Relaxed structures from a DFT study of interstitial Mg at the perfect basal screw dislocation in GaN (P63mc)

They can include metastable forms and reference structures, such as a clean host or a free molecule. Learned potentials proposed many of the starting structures, and made any amorphous part.

The defect in the dipole's cell (Ga288MgN288), relaxed in r2SCAN:
577
Lattice="16.6421 -15.5336 1.5917 16.5744 15.5336 -1.592 0 0 12.7345" pbc="T T T"
N 23.27 7.456 -0.745
Ga 10.376 8.053 -0.585
Ga 21.434 8.099 -0.561
N 21.438 4.881 -0.493
N 12.218 7.434 -0.455
N 21.437 10.05 -0.516
Ga 12.221 5.488 -0.416
Ga 17.736 5.515 -0.369
N 17.738 7.462 -0.435
Ga 15.898 8.092 -0.403
N 15.904 10.04 -0.382
Ga 12.225 10.654 -0.438
Ga 17.741 10.683 -0.397
N 15.902 4.865 -0.337
N 17.742 12.632 -0.31
Ga 15.905 13.266 -0.262
N 12.2 2.258 -0.203
N 17.721 2.276 -0.214
Ga 15.888 2.917 -0.187
N 15.933 -0.318 0.101
Ga 17.757 0.334 0.059
N 21.59 -0.323 0.165
Ga 12.232 0.315 0.158
N 3.862 2.277 0.222
Ga 29.76 2.915 0.22
N 17.768 -2.901 0.312
Ga 15.929 -2.27 0.281
N 12.243 -2.918 0.37
Ga 21.492 -2.302 0.447
N 10.425 -0.324 0.361
N 26.065 2.234 0.363
Ga 10.411 -2.268 0.514
N 10.404 -5.494 0.63
Ga 7.608 2.901 0.575
N 7.611 4.849 0.636
Ga 26.053 5.483 0.584
Ga 24.238 2.854 0.747
Ga 23.314 -4.899 0.755
N 23.303 -2.96 0.83
Ga 24.205 8.094 0.826
Ga 6.701 -4.843 0.908
N 6.69 -2.89 0.949
Ga 23.375 0.112 0.926
N 24.216 4.814 0.854
N 27.035 -5.539 1.018
Ga 9.445 5.475 0.985
N 9.438 7.424 0.993
N 20.501 7.457 1.04
Ga 20.504 5.505 1.105
Ga 13.136 8.078 1.145
Ga 18.663 8.096 1.149
Ga 20.506 10.684 1.094
Ga 4.855 -2.268 1.17
Ga 27.052 -2.298 1.189
N 9.392 2.244 1.241
N 20.476 2.263 1.227
N 13.143 4.853 1.197
N 18.664 4.873 1.221
Ga 14.976 5.502 1.243
N 14.977 7.45 1.188
N 13.145 10.025 1.159
N 18.667 10.046 1.182
Ga 14.98 10.673 1.215
N 28.884 -2.935 1.275
Ga 6.643 0.352 1.32
Ga 18.651 2.924 1.347
N 14.986 12.622 1.316
Ga 18.662 13.27 1.29
N 27.124 -0.358 1.443
N 4.839 -0.318 1.398
N 14.959 2.267 1.415
Ga 13.127 2.908 1.378
N 32.555 -0.319 1.508
Ga 1.161 0.331 1.507
Ga 28.909 0.315 1.519
Ga 20.516 0.338 1.643
N 15.019 -13.26 1.748
N 18.696 -0.318 1.67
Ga 14.982 0.32 1.666
Ga 18.68 -12.611 1.767
N 13.164 -0.326 1.76
N 28.835 2.266 1.805
N 18.695 -10.661 1.923
Ga 15.017 -10.03 1.925
N 15.002 -2.913 1.885
Ga 13.166 -2.275 1.935
Ga 18.692 -2.273 1.897
Ga 9.443 0.316 1.947
Ga 4.795 2.928 1.855
Ga 26.997 2.899 1.949
N 13.182 -10.671 1.982
Ga 20.533 -10.025 2.016
N 15.009 -8.08 1.991
Ga 13.168 -7.448 2.049
Ga 18.693 -7.443 2.018
N 18.695 -5.493 2.002
Ga 15.006 -4.862 1.983
N 20.525 -2.91 2.028
N 6.589 2.242 2.039
N 20.531 -8.079 2.118
N 13.169 -5.5 2.059
Ga 20.536 -4.866 2.096
N 9.463 -2.902 2.147
N 26.993 4.849 2.144
N 9.464 -8.094 2.203
Ga 9.473 -4.851 2.233
Ga 6.663 5.485 2.222
Ga 24.242 -7.471 2.355
N 24.255 -5.521 2.367
Ga 24.288 -2.38 2.448
N 24.384 -0.459 2.44
N 23.27 7.442 2.428
N 7.636 -5.487 2.475
Ga 7.641 -2.254 2.531
N 23.197 2.121 2.491
Ga 23.273 5.486 2.453
Ga 26.104 -4.908 2.599
N 10.386 4.843 2.614
Ga 10.37 8.064 2.603
Ga 21.434 8.094 2.614
N 26.115 -2.969 2.734
N 21.434 4.855 2.69
N 12.212 7.439 2.73
N 17.735 7.459 2.745
N 21.439 10.046 2.664
Ga 12.215 10.659 2.747
N 3.924 -2.899 2.762
N 7.689 -0.312 2.753
Ga 10.375 2.901 2.832
Ga 21.412 2.897 2.782
N 15.896 4.865 2.844
Ga 12.219 5.491 2.77
Ga 17.731 5.511 2.807
Ga 15.896 8.092 2.78
N 15.902 10.04 2.802
Ga 17.74 10.682 2.785
Ga 29.791 -2.277 2.894
N 17.738 12.632 2.873
Ga 15.9 13.267 2.922
Ga 3.906 0.343 3.043
Ga 26.114 0.284 3.007
N 12.202 2.258 2.982
N 17.705 2.273 2.955
Ga 15.877 2.917 2.989
N 2.085 -0.314 3.073
N 29.815 -0.33 3.095
Ga 31.63 0.324 3.121
Ga 17.707 0.328 3.21
N 17.766 -13.256 3.341
N 15.894 -0.324 3.269
N 21.443 -0.338 3.322
Ga 12.236 0.314 3.342
Ga 15.934 -12.616 3.354
N 3.864 2.277 3.408
Ga 29.751 2.913 3.405
N 15.938 -10.667 3.507
Ga 17.774 -10.026 3.522
N 17.755 -2.914 3.487
Ga 15.92 -2.273 3.46
N 10.428 -0.324 3.545
N 26.018 2.235 3.528
N 21.462 -10.655 3.612
Ga 12.252 -10.035 3.593
N 12.239 -8.084 3.647
N 17.77 -8.077 3.603
Ga 15.929 -7.445 3.584
N 15.929 -5.496 3.579
Ga 17.767 -4.862 3.581
N 12.244 -2.919 3.554
Ga 21.456 -2.297 3.632
Ga 21.464 -7.455 3.727
N 21.465 -5.508 3.706
Ga 12.243 -4.866 3.655
Ga 10.412 -2.267 3.697
Ga 23.238 0.311 3.672
Ga 10.399 -7.448 3.78
N 10.404 -5.497 3.81
Ga 7.609 2.903 3.76
N 7.612 4.85 3.821
Ga 26.054 5.499 3.761
N 23.303 -8.096 3.924
Ga 23.303 -4.885 3.938
N 23.275 -2.941 3.989
Ga 24.212 2.919 3.954
N 24.215 4.857 4.023
Ga 24.202 8.093 4.003
Ga 6.701 -4.842 4.09
N 6.691 -2.889 4.132
N 27.022 -5.523 4.208
Ga 9.442 5.482 4.169
N 9.43 7.433 4.176
N 20.497 7.465 4.215
Ga 20.488 5.518 4.275
Ga 13.135 8.084 4.329
Ga 18.659 8.099 4.329
N 13.14 10.032 4.342
Ga 20.505 10.684 4.275
Ga 4.857 -2.267 4.353
Ga 27.03 -2.285 4.368
N 9.393 2.245 4.426
N 20.423 2.269 4.413
N 13.144 4.855 4.381
N 18.65 4.878 4.4
Ga 14.976 5.503 4.427
N 14.975 7.452 4.372
N 18.666 10.047 4.364
Ga 14.976 10.677 4.397
N 28.862 -2.927 4.457
Ga 6.646 0.352 4.504
Ga 18.612 2.931 4.525
N 14.974 12.626 4.497
Ga 18.662 13.271 4.471
N 4.842 -0.317 4.583
N 27.052 -0.339 4.584
N 14.964 2.268 4.603
Ga 13.13 2.908 4.564
N 32.546 -0.318 4.694
Ga 1.155 0.332 4.692
Ga 28.859 0.316 4.688
N 18.574 -0.334 4.823
Ga 20.362 0.331 4.77
N 15.012 -13.26 4.933
N 13.167 -0.325 4.948
Ga 14.987 0.319 4.856
Ga 18.683 -12.609 4.954
N 28.808 2.267 4.982
Ga 4.797 2.929 5.039
N 18.698 -10.658 5.11
Ga 15.014 -10.03 5.11
N 15.005 -2.911 5.073
Ga 13.167 -2.273 5.12
Ga 18.672 -2.278 5.074
Ga 9.446 0.317 5.131
Ga 26.971 2.904 5.122
N 13.179 -10.672 5.166
Ga 20.535 -10.017 5.204
N 15.007 -8.08 5.176
Ga 13.166 -7.448 5.232
Ga 18.691 -7.443 5.204
N 13.169 -5.499 5.243
N 18.688 -5.496 5.188
Ga 15.006 -4.861 5.167
N 20.503 -2.934 5.202
N 6.591 2.242 5.223
N 20.534 -8.068 5.31
Ga 20.53 -4.871 5.277
N 9.464 -2.902 5.33
N 24.301 -0.339 5.314
N 26.985 4.854 5.321
N 9.465 -8.083 5.385
Ga 9.473 -4.852 5.414
Ga 6.663 5.492 5.404
Ga 24.237 -7.447 5.544
N 24.241 -5.489 5.556
Ga 24.243 -2.261 5.584
N 23.155 2.345 5.596
Ga 23.26 5.511 5.633
N 23.265 7.462 5.608
N 7.635 -5.488 5.655
Ga 7.642 -2.254 5.714
Ga 26.084 -4.867 5.782
N 10.386 4.846 5.796
Ga 10.368 8.075 5.78
Ga 21.428 8.101 5.795
N 21.436 10.051 5.847
N 3.924 -2.899 5.943
N 26.069 -2.917 5.911
N 7.692 -0.312 5.937
Ga 21.353 2.975 5.942
N 21.408 4.911 5.87
N 12.209 7.443 5.912
N 17.737 7.463 5.93
Ga 12.209 10.671 5.928
Ga 10.376 2.903 6.016
N 15.898 4.866 6.029
Ga 12.218 5.494 5.952
Ga 17.731 5.515 5.994
Ga 15.896 8.094 5.962
N 15.902 10.043 5.982
Ga 17.739 10.685 5.967
Ga 29.777 -2.272 6.074
Ga 26.011 0.327 6.147
N 17.737 12.634 6.053
Ga 15.899 13.269 6.1
Ga 3.906 0.343 6.225
N 12.203 2.259 6.167
N 17.713 2.276 6.157
Ga 15.881 2.917 6.181
N 2.085 -0.314 6.253
N 29.779 -0.323 6.264
Ga 31.606 0.324 6.299
Ga 22.958 0.482 6.342
N 21.208 -0.363 6.35
Ga 17.719 0.329 6.419
N 17.762 -13.255 6.525
Ga 15.929 -12.616 6.538
N 15.901 -0.32 6.471
Ga 12.239 0.315 6.528
N 3.863 2.278 6.59
Ga 29.736 2.912 6.582
N 15.937 -10.666 6.691
Ga 17.772 -10.023 6.707
N 12.246 -2.916 6.739
N 17.76 -2.903 6.685
Ga 15.921 -2.269 6.65
N 10.43 -0.324 6.73
N 25.976 2.262 6.703
N 21.464 -10.654 6.795
Ga 12.247 -10.035 6.775
N 12.238 -8.083 6.83
N 17.769 -8.074 6.79
Ga 15.929 -7.442 6.768
N 15.93 -5.492 6.764
Ga 12.244 -4.863 6.839
Ga 17.768 -4.854 6.768
Ga 21.439 -2.262 6.786
Ga 21.472 -7.427 6.915
N 21.481 -5.468 6.898
Ga 10.413 -2.267 6.881
Ga 7.609 2.904 6.942
Ga 26.051 5.515 6.942
Ga 10.399 -7.44 6.963
N 10.404 -5.49 6.993
N 7.612 4.852 7.001
N 23.301 -8.089 7.105
Ga 23.317 -4.799 7.128
Ga 24.179 2.97 7.133
N 23.303 -2.811 7.197
N 24.212 4.908 7.199
Ga 24.201 8.096 7.188
Ga 6.701 -4.843 7.273
N 6.691 -2.889 7.315
Ga 9.442 5.485 7.349
N 27.017 -5.51 7.378
N 9.43 7.436 7.355
N 20.496 7.484 7.405
Ga 4.856 -2.268 7.535
Ga 27.005 -2.264 7.548
Ga 20.486 5.542 7.473
Ga 13.136 8.084 7.509
Ga 18.657 8.107 7.515
N 13.143 10.032 7.516
N 18.664 10.054 7.548
Ga 20.505 10.685 7.46
N 28.847 -2.912 7.637
N 9.393 2.245 7.608
N 20.466 2.294 7.616
N 13.145 4.855 7.563
N 18.655 4.883 7.588
Ga 14.978 5.504 7.611
N 14.977 7.453 7.554
Ga 14.978 10.678 7.578
N 26.973 -0.312 7.749
Ga 6.645 0.353 7.687
Ga 13.131 2.909 7.749
Ga 18.635 2.933 7.721
N 14.98 12.627 7.676
Ga 18.661 13.271 7.653
N 4.842 -0.317 7.765
N 14.965 2.27 7.792
N 32.543 -0.316 7.863
Ga 1.153 0.332 7.869
Ga 28.818 0.318 7.859
N 18.644 -0.31 8.046
Ga 20.451 0.35 7.973
N 14.999 -13.26 8.113
Ga 18.683 -12.607 8.136
N 13.171 -0.323 8.137
Ga 14.99 0.323 8.05
N 28.795 2.268 8.16
Ga 4.796 2.93 8.221
N 13.174 -10.672 8.347
N 18.699 -10.657 8.292
Ga 15.01 -10.03 8.292
N 15.006 -2.908 8.261
Ga 13.168 -2.271 8.306
Ga 18.685 -2.261 8.267
Ga 9.445 0.316 8.315
Ga 26.957 2.907 8.303
Ga 20.535 -10.014 8.383
N 15.006 -8.079 8.359
Ga 13.165 -7.446 8.416
Ga 18.696 -7.433 8.387
N 13.17 -5.497 8.426
N 18.7 -5.48 8.372
Ga 15.007 -4.858 8.353
N 20.529 -2.879 8.405
N 6.59 2.243 8.405
N 20.534 -8.065 8.485
Ga 20.54 -4.838 8.468
N 9.464 -2.9 8.514
N 26.981 4.861 8.5
N 9.468 -8.069 8.566
Ga 9.472 -4.85 8.598
Ga 23.193 0.572 8.552
Ga 6.663 5.49 8.583
Ga 24.237 -7.441 8.717
N 24.245 -5.482 8.727
N 7.634 -5.484 8.84
Ga 23.276 5.512 8.832
N 23.269 7.467 8.798
Ga 7.641 -2.254 8.898
Ga 24.296 -2.232 8.907
N 23.243 2.487 8.858
Ga 26.094 -4.873 8.967
N 10.387 4.845 8.976
Ga 10.374 8.063 8.961
Ga 21.432 8.104 8.986
N 21.436 10.054 9.033
N 3.923 -2.897 9.126
N 26.111 -2.939 9.11
N 7.691 -0.312 9.121
Ga 21.401 2.992 9.15
N 21.417 4.929 9.059
Ga 12.221 5.491 9.135
N 12.216 7.438 9.094
N 17.738 7.465 9.114
Ga 15.897 8.094 9.146
Ga 12.223 10.66 9.111
Ga 29.783 -2.27 9.249
Ga 10.375 2.902 9.197
N 15.901 4.868 9.213
Ga 17.735 5.518 9.18
N 15.903 10.042 9.165
Ga 17.739 10.686 9.152
N 17.739 12.635 9.238
N 17.72 2.284 9.345
Ga 15.9 13.269 9.283
N 2.082 -0.313 9.432
N 29.787 -0.319 9.422
Ga 3.904 0.343 9.407
N 12.202 2.259 9.35
Ga 15.886 2.92 9.365
N 24.445 -0.416 9.458
Ga 26.147 0.323 9.482
Ga 31.613 0.326 9.468
N 21.523 -0.249 9.648
Ga 17.741 0.341 9.614
N 17.759 -13.255 9.704
Ga 15.926 -12.615 9.715
N 15.924 -0.316 9.66
Ga 12.238 0.316 9.713
Ga 15.927 -2.267 9.836
N 3.861 2.277 9.772
Ga 29.739 2.914 9.758
N 15.936 -10.665 9.871
Ga 17.772 -10.021 9.888
N 15.934 -5.49 9.947
N 12.245 -2.915 9.923
N 17.767 -2.896 9.871
N 10.429 -0.324 9.915
N 26.05 2.278 9.923
N 21.463 -10.654 9.976
Ga 12.244 -10.033 9.956
N 12.238 -8.081 10.013
N 17.771 -8.07 9.97
Ga 15.93 -7.441 9.951
Ga 12.244 -4.861 10.023
Ga 17.771 -4.849 9.952
Ga 21.498 -2.238 9.982
Ga 10.401 -7.436 10.147
Ga 21.465 -7.439 10.095
N 21.47 -5.487 10.077
Ga 10.412 -2.267 10.066
Ga 7.607 2.902 10.124
Ga 26.069 5.517 10.134
N 10.404 -5.487 10.178
N 7.611 4.85 10.184
N 23.302 -8.09 10.282
Ga 23.311 -4.86 10.315
N 23.295 -2.921 10.415
Ga 24.252 2.98 10.378
N 24.235 4.92 10.411
Ga 24.205 8.092 10.377
Ga 6.701 -4.843 10.458
N 6.69 -2.889 10.499
Ga 9.444 5.477 10.533
N 9.438 7.425 10.539
N 27.032 -5.528 10.557
N 20.5 7.478 10.595
Ga 20.505 10.685 10.645
Ga 4.855 -2.268 10.719
Ga 27.055 -2.282 10.741
N 13.147 4.853 10.747
Ga 20.498 5.533 10.666
N 14.98 7.451 10.739
Ga 13.139 8.078 10.694
Ga 18.66 8.103 10.701
N 13.148 10.025 10.705
N 18.664 10.051 10.732
N 28.886 -2.929 10.823
N 9.391 2.245 10.79
N 20.467 2.306 10.792
N 18.661 4.887 10.774
Ga 14.98 5.502 10.796
Ga 14.982 10.674 10.764
Ga 18.661 13.271 10.838
N 4.839 -0.317 10.948
Ga 6.643 0.352 10.87
Ga 13.132 2.908 10.931
Ga 18.64 2.943 10.909
N 14.992 12.622 10.864
N 27.14 -0.343 10.994
N 32.543 -0.315 11.043
Mg 23.262 0.279 11.045
N 14.966 2.27 10.973
Ga 1.154 0.331 11.051
Ga 28.918 0.32 11.066
N 18.705 -0.309 11.231
Ga 14.995 0.324 11.232
Ga 20.49 0.387 11.158
N 15.002 -13.259 11.291
Ga 18.68 -12.609 11.317
N 13.174 -0.323 11.319
N 15.006 -2.909 11.442
N 28.842 2.269 11.356
Ga 4.794 2.926 11.404
N 13.173 -10.67 11.527
N 18.696 -10.659 11.473
Ga 15.01 -10.03 11.473
N 15.007 -8.079 11.541
Ga 15.007 -4.859 11.535
Ga 13.169 -2.272 11.489
Ga 18.701 -2.266 11.451
Ga 9.441 0.316 11.497
Ga 27.009 2.907 11.501
Ga 20.533 -10.021 11.566
Ga 13.166 -7.447 11.599
Ga 18.696 -7.434 11.569
N 13.17 -5.498 11.61
N 18.702 -5.481 11.554
Ga 20.542 -4.844 11.644
N 20.54 -2.877 11.579
N 6.589 2.242 11.589
N 20.532 -8.074 11.668
N 9.462 -2.903 11.698
N 26.996 4.857 11.695
N 9.474 -8.068 11.752
Ga 9.472 -4.852 11.784
Ga 6.662 5.483 11.769
Ga 24.243 -7.467 11.901
N 24.26 -5.518 11.912
N 7.634 -5.486 12.027
Ga 24.33 -2.336 12.043
N 23.244 2.245 11.958
Ga 23.28 5.503 12.023
Ga 26.112 -4.91 12.148
Ga 7.64 -2.254 12.082
N 10.387 4.842 12.162
N 26.146 -2.982 12.287
N 3.923 -2.897 12.311
N 24.513 -0.472 12.332
N 7.688 -0.313 12.304
Ga 21.456 2.925 12.322
Ga 29.798 -2.278 12.442
Ga 10.374 2.9 12.381
N 2.081 -0.313 12.617
N 29.829 -0.329 12.64
Ga 3.903 0.342 12.591
Ga 26.196 0.28 12.612
Ga 31.64 0.324 12.668
N 17.76 -13.256 12.887
Ga 15.928 -12.616 12.897
N 15.936 -10.666 13.053
Ga 12.255 -10.033 13.145
Ga 17.772 -10.024 13.07
Ga 15.93 -7.443 13.133
N 15.933 -5.493 13.129
Ga 17.771 -4.854 13.134
N 21.462 -10.658 13.16
N 12.241 -8.082 13.198
N 17.771 -8.074 13.151
Ga 12.243 -4.865 13.206
Ga 21.463 -7.451 13.276
Ga 10.401 -7.445 13.336
N 21.467 -5.499 13.256
N 23.301 -8.099 13.469
